Relaxed structures: Fm-3m CaSe(100) on R-3m CaCN2(01-12)

6 cells of CaSe(100) on 5 of CaCN2(01-12), with [01-3] along [4-3-11]; the film is strained by −2.1% and −4.2% in the plane and +1.1% along its normal. The learned potential PET-MAD placed the film on the substrate, for up to three pairs of terminations. DFT then relaxed up to 6 Å on each side of the interface, with the rest of the substrate held and the rest of the film rigid, and the same atoms of each slab alone.

The interface (35 C, 77 Ca, 70 N and 42 Se atoms), relaxed in r2SCAN+rVV10:
224
Lattice="-7.3338 5.3789 0 -3.6669 -10.7578 0 0 0 53.76" pbc="T T F"
N -5.499 -9.076 7.407
N -9.165 -3.698 7.407
N -5.499 -3.697 7.407
N -1.832 -3.697 7.407
N -5.499 1.681 7.407
Ca -7.33 -7.609 7.849
Ca -3.664 -7.609 7.849
C -9.165 -4.857 7.772
C -5.498 -4.857 7.772
C -1.831 -4.857 7.772
Ca -7.33 -2.231 7.849
Ca -3.664 -2.231 7.849
C -5.498 0.521 7.772
C -1.831 0.521 7.772
Ca -7.33 3.148 7.849
N -9.164 -6.034 8.162
N -5.497 -6.034 8.162
N -9.164 -0.655 8.162
N -5.497 -0.655 8.162
N -1.83 -0.655 8.162
N -7.334 -7.792 10.249
N -3.667 -7.792 10.249
N -7.334 -2.413 10.249
N -3.667 -2.413 10.249
N -7.334 2.966 10.249
C -3.667 -8.927 10.71
Ca -9.166 -6.234 10.669
Ca -5.499 -6.234 10.669
C -7.334 -3.548 10.71
C -3.667 -3.548 10.71
Ca -9.165 -0.855 10.669
Ca -5.499 -0.855 10.669
Ca -1.832 -0.855 10.669
C -7.334 1.831 10.71
C -3.667 1.831 10.71
N -3.666 -10.062 11.171
N -7.333 -4.683 11.171
N -3.666 -4.683 11.171
N -7.333 0.696 11.171
N -3.666 0.696 11.171
N -9.167 -6.558 13.129
N -5.5 -6.558 13.129
N -9.167 -1.179 13.129
N -5.5 -1.179 13.129
N -1.833 -1.179 13.129
Ca -3.667 -10.379 13.613
C -5.5 -7.689 13.613
Ca -7.334 -5 13.613
Ca -3.667 -5 13.613
C -9.167 -2.31 13.613
C -5.5 -2.31 13.613
C -1.834 -2.31 13.613
Ca -7.334 0.379 13.613
Ca -3.667 0.379 13.613
C -5.5 3.069 13.613
N -5.5 -8.82 14.098
N -9.167 -3.441 14.098
N -5.5 -3.441 14.098
N -1.834 -3.441 14.098
N -5.5 1.938 14.098
N -3.667 -10.687 16.049
N -7.334 -5.308 16.049
N -3.667 -5.308 16.049
N -7.334 0.071 16.049
N -3.667 0.071 16.049
Ca -5.5 -9.129 16.533
C -7.334 -6.439 16.533
C -3.667 -6.439 16.533
Ca -9.167 -3.75 16.533
Ca -5.5 -3.75 16.533
Ca -1.834 -3.75 16.533
C -7.334 -1.06 16.533
C -3.667 -1.06 16.533
Ca -5.5 1.629 16.533
C -7.334 4.319 16.533
N -7.334 -7.57 17.017
N -3.667 -7.57 17.017
N -7.334 -2.191 17.017
N -3.667 -2.191 17.017
N -7.334 3.188 17.017
N -9.167 -4.058 18.968
N -5.5 -4.058 18.968
N -1.833 -4.058 18.968
N -5.5 1.321 18.968
N -1.833 1.321 18.968
Ca -7.334 -7.879 19.452
Ca -3.667 -7.879 19.452
C -9.167 -5.189 19.452
C -5.5 -5.189 19.452
C -1.834 -5.189 19.452
Ca -7.334 -2.5 19.452
Ca -3.667 -2.5 19.452
C -5.5 0.19 19.452
C -1.833 0.19 19.452
Ca -7.334 2.879 19.452
N -9.167 -6.32 19.936
N -5.5 -6.32 19.936
N -9.167 -0.941 19.936
N -5.5 -0.941 19.936
N -1.833 -0.941 19.936
N -3.658 -8.153 21.893
N -7.367 -2.745 21.86
N -3.63 -2.745 21.865
N -3.676 2.536 21.876
N -7.343 2.567 21.929
C -7.35 -3.91 22.245
C -3.672 -3.909 22.247
Ca -9.164 -6.619 22.34
Ca -9.163 -1.175 22.334
C -3.65 -9.289 22.356
Ca -5.527 -6.652 22.353
Ca -5.496 -1.321 22.446
Ca -1.833 -1.204 22.437
C -7.298 1.437 22.411
C -3.713 1.431 22.409
N -7.335 -5.065 22.648
N -3.709 -5.07 22.636
N -3.643 -10.424 22.824
N -7.263 0.307 22.895
N -3.741 0.33 22.956
N -5.508 -3.293 24.609
N -8.969 -6.627 24.732
N -9.329 -1.228 24.748
N -5.591 -6.726 24.902
N -1.818 -1.333 24.897
Ca -3.841 -5.066 25.029
Ca -7.269 -4.94 25.072
Ca -10.846 -5.192 25.25
C -9.201 -2.368 25.181
C -5.434 -2.217 25.183
C -5.635 3.055 25.236
C -5.416 -7.877 25.314
C -1.97 -2.491 25.293
Ca -7.491 0.262 25.369
Ca -3.627 0.471 25.397
N -9.057 -3.495 25.638
N -5.267 -9.027 25.708
N -2.106 -3.648 25.684
N -5.379 -1.094 25.704
N -5.967 1.999 25.748
Se -5.867 -3.835 28.053
Ca -8.66 -2.869 28.132
Se -9.55 -5.556 28.19
Ca -6.743 2.521 28.189
Se -3.959 -7.111 28.295
Ca -4.989 -1.106 28.265
Se -7.699 -0.166 28.298
Se -4.002 1.614 28.332
Ca -4.925 -9.799 28.401
Ca -2.981 -4.41 28.381
Se -2.152 -1.726 28.4
Ca -6.751 -6.471 28.492
Se -8.584 -2.817 31.215
Ca -3.966 -7.235 31.273
Se -6.769 -6.394 31.319
Ca -9.531 -5.494 31.26
Se -3.087 -4.54 31.296
Ca -5.856 -3.703 31.252
Ca -2.159 -1.849 31.293
Se -4.949 -1.032 31.267
Ca -7.68 -0.115 31.279
Se -1.244 0.849 31.319
Ca -4.031 1.653 31.294
Se -6.758 2.573 31.252
Se -4.01 -7.272 34.26
Ca -6.76 -6.376 34.26
Se -9.51 -5.479 34.26
Ca -3.093 -4.583 34.26
Se -5.843 -3.687 34.26
Ca -8.593 -2.79 34.26
Se -2.176 -1.894 34.26
Ca -4.926 -0.997 34.26
Se -7.676 -0.101 34.26
Ca -1.259 0.796 34.26
Se -4.01 1.692 34.26
Ca -6.76 2.589 34.26
Ca -4.01 -7.272 37.254
Se -6.76 -6.376 37.254
Ca -9.51 -5.479 37.254
Se -3.093 -4.583 37.254
Ca -5.843 -3.687 37.254
Se -8.593 -2.79 37.254
Ca -2.176 -1.894 37.254
Se -4.926 -0.997 37.254
Ca -7.676 -0.101 37.254
Se -1.259 0.796 37.254
Ca -4.01 1.692 37.254
Se -6.76 2.589 37.254
Se -4.01 -7.272 40.248
Ca -6.76 -6.376 40.248
Se -9.51 -5.479 40.248
Ca -3.093 -4.583 40.248
Se -5.843 -3.687 40.248
Ca -8.593 -2.79 40.248
Se -2.176 -1.894 40.248
Ca -4.926 -0.997 40.248
Se -7.676 -0.101 40.248
Ca -1.259 0.796 40.248
Se -4.01 1.692 40.248
Ca -6.76 2.589 40.248
Se -6.757 -6.375 43.213
Se -3.09 -4.582 43.213
Se -8.591 -2.789 43.213
Se -4.924 -0.997 43.213
Se -1.257 0.796 43.213
Se -6.757 2.59 43.213
Ca -4.004 -7.273 43.252
Ca -9.505 -5.479 43.252
Ca -5.838 -3.687 43.252
Ca -2.171 -1.894 43.252
Ca -7.671 -0.101 43.252
Ca -4.004 1.692 43.252
Ca -6.754 -6.376 46.136
Ca -3.088 -4.583 46.136
Ca -8.588 -2.79 46.136
Ca -4.921 -0.997 46.136
Ca -1.254 0.796 46.136
Ca -6.754 2.589 46.136
Se -4.004 -7.272 46.264
Se -9.504 -5.479 46.264
Se -5.838 -3.687 46.264
Se -2.171 -1.894 46.264
Se -7.671 -0.101 46.264
Se -4.004 1.692 46.264

The strained slab of Fm-3m CaSe(100) alone (42 Ca and 42 Se atoms), relaxed in r2SCAN+rVV10:
84
Lattice="-7.3338 5.3789 0 -3.6669 -10.7578 0 0 0 32" pbc="T T F"
Se -4.013 -7.23 6.994
Se -9.514 -5.438 6.994
Se -5.847 -3.644 6.995
Se -2.181 -1.851 6.993
Se -7.679 -0.059 6.994
Se -4.012 1.735 6.992
Ca -6.763 -6.332 7.122
Ca -3.095 -4.541 7.119
Ca -8.597 -2.748 7.12
Ca -4.931 -0.953 7.119
Ca -1.263 0.837 7.119
Ca -6.763 2.631 7.119
Ca -4.015 -7.23 9.997
Se -6.765 -6.333 10.041
Ca -9.516 -5.437 9.997
Se -3.098 -4.54 10.04
Ca -5.848 -3.644 9.996
Se -8.598 -2.745 10.04
Ca -2.182 -1.851 9.997
Se -4.933 -0.953 10.04
Ca -7.682 -0.059 10.001
Se -1.266 0.838 10.04
Ca -4.015 1.735 9.997
Se -6.767 2.63 10.041
Se -4.016 -7.228 13.004
Ca -6.766 -6.332 13.004
Se -9.516 -5.435 13.004
Ca -3.099 -4.538 13.004
Se -5.849 -3.642 13.004
Ca -8.599 -2.746 13.004
Se -2.182 -1.849 13.004
Ca -4.932 -0.953 13.004
Se -7.683 -0.056 13.004
Ca -1.265 0.84 13.004
Se -4.016 1.737 13.004
Ca -6.766 2.633 13.004
Ca -4.016 -7.228 15.998
Se -6.766 -6.332 15.998
Ca -9.516 -5.435 15.998
Se -3.099 -4.538 15.998
Ca -5.849 -3.642 15.998
Se -8.599 -2.746 15.998
Ca -2.182 -1.849 15.998
Se -4.932 -0.953 15.998
Ca -7.683 -0.056 15.998
Se -1.265 0.84 15.998
Ca -4.016 1.737 15.998
Se -6.766 2.633 15.998
Se -4.016 -7.228 18.992
Ca -6.766 -6.332 18.992
Se -9.516 -5.435 18.992
Ca -3.099 -4.538 18.992
Se -5.849 -3.642 18.992
Ca -8.599 -2.746 18.992
Se -2.182 -1.849 18.992
Ca -4.932 -0.953 18.992
Se -7.683 -0.056 18.992
Ca -1.265 0.84 18.992
Se -4.016 1.737 18.992
Ca -6.766 2.633 18.992
Ca -4.011 -7.228 21.996
Se -6.763 -6.331 21.957
Ca -9.511 -5.435 21.996
Se -3.097 -4.538 21.957
Ca -5.844 -3.642 21.996
Se -8.597 -2.745 21.957
Ca -2.177 -1.849 21.996
Se -4.93 -0.952 21.957
Ca -7.677 -0.056 21.996
Se -1.263 0.841 21.957
Ca -4.011 1.737 21.996
Se -6.763 2.634 21.957
Ca -6.761 -6.332 24.881
Ca -3.094 -4.539 24.881
Ca -8.594 -2.746 24.881
Ca -4.927 -0.953 24.881
Ca -1.26 0.84 24.881
Ca -6.76 2.633 24.881
Se -4.01 -7.228 25.008
Se -9.511 -5.435 25.008
Se -5.844 -3.642 25.008
Se -2.177 -1.849 25.008
Se -7.677 -0.056 25.008
Se -4.01 1.737 25.008
